Relaxed surfaces of YIrGa (Pnma)

Miller indices refer to the conventional cell with roughly a = 6.8 Å, b = 4.3 Å, c = 7.7 Å. A slab's termination, or an adsorbate's site, needn't be the most stable one. Unless it was free, the lattice is the bulk crystal's, which may come from another functional.

A (112) slab (16 Ga, 16 Ir and 16 Y atoms), relaxed in RPBE:
48
Lattice="8.1768 0 0 -3.5355 10.7703 0 0 0 24.8034" pbc="T T F"
Ga 1.277 7.479 7.742
Ir 2.681 2.685 7.923
Ir -0.373 5.54 7.986
Y 4.953 4.59 8.059
Ga 2.06 0.233 8.248
Y 3.417 9.75 8.223
Ga 4.869 1.453 8.488
Y -0.171 2.669 8.715
Y -1.729 7.827 8.816
Ir 0.685 9.744 8.944
Ga 1.982 4.882 9.023
Ir 3.563 6.98 8.966
Ir 0.356 0.205 10.235
Ga -1.003 5.196 10.379
Ir 5.638 3.065 10.502
Y 2.747 2.181 10.654
Y 1.258 7.432 10.836
Ga 4.292 8.524 10.965
Ga -0.882 9.812 11.131
Y 5.672 0.145 11.324
Y 4.158 5.419 11.517
Ir 1.268 4.504 11.591
Ir -1.62 7.338 11.724
Ga -0.282 2.345 11.773
Ga 4.923 2.703 13.031
Ir 2.726 8.48 13.08
Ir 3.373 0.543 13.212
Y -3.052 10.399 13.286
Y -1.031 4.902 13.48
Ga 1.988 6.006 13.672
Ga 4.99 7.293 13.838
Y -0.152 8.386 13.967
Y 1.895 2.866 14.15
Ir 7.18 1.983 14.301
Ga 2.109 10.621 14.424
Ir 4.285 4.842 14.569
Ga 2.659 0.166 15.78
Ir -2.458 8.838 15.837
Ir 0.421 6.074 15.86
Y 2.835 7.99 15.987
Y 4.812 2.378 16.088
Ga -0.228 3.594 16.315
Ga 2.581 4.814 16.555
Y 5.866 6.067 16.58
Y 7.865 0.457 16.744
Ir 1.479 10.278 16.817
Ir 1.961 2.362 16.88
Ga -0.171 8.338 17.062

A (112) slab with O added as an adsorbate (16 Ga, 16 Ir, 1 O and 16 Y atoms), relaxed in RPBE with the first 24 atoms held:
49
Lattice="8.1768 0 0 -3.5355 10.7703 0 0 0 24.8034" pbc="T T F"
Ga 1.277 7.479 6.492
Ir 2.681 2.685 6.673
Ir -0.373 5.54 6.736
Y 4.953 4.59 6.809
Ga 2.06 0.233 6.998
Y 3.417 9.75 6.973
Ga 4.869 1.453 7.238
Y -0.171 2.669 7.465
Y -1.729 7.827 7.566
Ir 3.563 6.98 7.716
Ir 0.685 9.744 7.694
Ga 1.982 4.882 7.773
Ir 0.356 0.205 8.985
Ga -1.003 5.196 9.129
Ir 5.638 3.065 9.252
Y 2.747 2.181 9.404
Y 1.258 7.432 9.586
Ga 4.292 8.524 9.715
Ga -0.882 9.812 9.881
Y 5.672 0.145 10.074
Ir 1.268 4.504 10.341
Y 4.158 5.419 10.267
Ga -0.282 2.345 10.523
Ir -1.62 7.338 10.474
Ga 4.921 2.693 11.837
Ir 2.734 8.498 11.826
Ir 3.363 0.535 11.933
Y -3.055 10.385 12.048
Y -1.045 4.914 12.221
Ga 1.976 6.022 12.402
Ga 5.004 7.271 12.621
Y -0.144 8.403 12.715
Y 1.89 2.856 12.886
Ir 7.18 1.978 13.059
Ga 2.087 10.665 13.184
Ir 4.24 4.845 13.262
Ga 2.701 0.191 14.537
Ir 0.401 6.12 14.543
Ir -2.428 8.842 14.567
Y 2.859 7.995 14.732
Y 4.888 2.502 15.073
Ga -0.259 3.621 15.053
Ga 2.509 4.844 15.249
Y 7.904 0.407 15.472
Y 5.865 5.862 15.48
Ir 1.917 2.376 15.575
Ir 1.487 10.256 15.565
Ga -0.174 8.314 15.799
O 6.157 3.846 16.164

A (112) slab with O added as an adsorbate (16 Ga, 16 Ir, 1 O and 16 Y atoms), relaxed in RPBE with the first 24 atoms held:
49
Lattice="8.1768 0 0 -3.5355 10.7703 0 0 0 24.8034" pbc="T T F"
Ga 1.277 7.479 6.492
Ir 2.681 2.685 6.673
Ir -0.373 5.54 6.736
Y 4.953 4.59 6.809
Ga 2.06 0.233 6.998
Y 3.417 9.75 6.973
Ga 4.869 1.453 7.238
Y -0.171 2.669 7.465
Y -1.729 7.827 7.566
Ir 3.563 6.98 7.716
Ir 0.685 9.744 7.694
Ga 1.982 4.882 7.773
Ir 0.356 0.205 8.985
Ga -1.003 5.196 9.129
Ir 5.638 3.065 9.252
Y 2.747 2.181 9.404
Y 1.258 7.432 9.586
Ga 4.292 8.524 9.715
Ga -0.882 9.812 9.881
Y 5.672 0.145 10.074
Ir 1.268 4.504 10.341
Y 4.158 5.419 10.267
Ga -0.282 2.345 10.523
Ir -1.62 7.338 10.474
Ga 4.937 2.687 11.826
Ir 2.716 8.505 11.837
Ir 3.374 0.532 11.938
Y -3.071 10.415 12.068
Y -1.032 4.899 12.208
Ga 1.989 6.008 12.417
Ga 4.963 7.296 12.57
Y -0.147 8.389 12.737
Y 1.942 2.86 12.885
Ir 7.177 1.985 13.03
Ga 2.068 10.627 13.226
Ir 4.304 4.846 13.286
Ga 2.662 0.131 14.521
Ir 0.445 6.03 14.575
Ir -2.528 8.813 14.557
Y 2.774 7.994 14.754
Y 4.887 2.349 15.047
Ga -0.179 3.596 14.974
Ga 2.631 4.831 15.299
Y 5.861 6.102 15.302
Y 7.847 0.531 15.587
Ir 1.99 2.389 15.585
Ga -0.215 8.301 15.743
Ir 1.364 10.209 15.655
O 5.967 1.084 16.444
